Relaxed crystal structures

BaVS3 (Cmc21), relaxed in r2SCAN:
{"group": "Cmc2_1", "cell": {"a": 6.794, "b": 11.888, "c": 5.777}, "sites": [["Ba", "4a", 0, 0.3345, 0.25], ["V", "4a", 0, 0.0404, -0.051], ["S", "4a", 0, 0.804, 0.2616], ["S", "8b", 0.2332, 0.0648, 0.2469]]}

ThVS3 (Pnma), relaxed in r2SCAN:
{"group": "Pnma", "cell": {"a": 7.12, "b": 9.17, "c": 6.271}, "sites": [["Th", "4c", 0.1105, 0.25, 0.9544], ["V", "4b", 0.5, 0, 0], ["S", "4c", 0.4649, 0.25, 0.1325], ["S", "8d", 0.3154, 0.0576, 0.6679]]}

AlV2S4 (I-4m2), relaxed in r2SCAN:
{"group": "I-4m2", "cell": {"a": 7.035, "c": 10.265}, "sites": [["Al", "2a", 0, 0, 0], ["Al", "2d", 0, 0.5, 0.75], ["V", "8i", 0.2371, 0, 0.6258], ["S", "8i", 0.2473, 0, 0.3845], ["S", "8i", 0.2605, 0, 0.8673]]}

AlV2S4 (I41md), relaxed in r2SCAN:
{"group": "I4_1md", "cell": {"a": 7.039, "c": 10.243}, "sites": [["Al", "4a", 0, 0, 0], ["V", "8b", 0, 0.2301, 0.6132], ["S", "8b", 0, 0.2457, 0.8555], ["S", "8b", 0, 0.2306, 0.3702]]}

V2SiS4 (Fd-3m), relaxed in r2SCAN:
{"group": "Fd-3m", "origin": 2, "cell": {"a": 9.956}, "sites": [["V", "16c", 0, 0, 0], ["Si", "8b", 0.375, 0.375, 0.375], ["S", "32e", 0.2494, 0.2494, 0.2494]]}

CuV2S4 (I41/amd), relaxed in r2SCAN:
{"group": "I4_1/amd", "origin": 2, "cell": {"a": 7.061, "c": 9.603}, "sites": [["Cu", "4a", 0, 0.75, 0.125], ["V", "8d", 0, 0, 0.5], ["S", "16h", 0, 0.016, 0.2512]]}
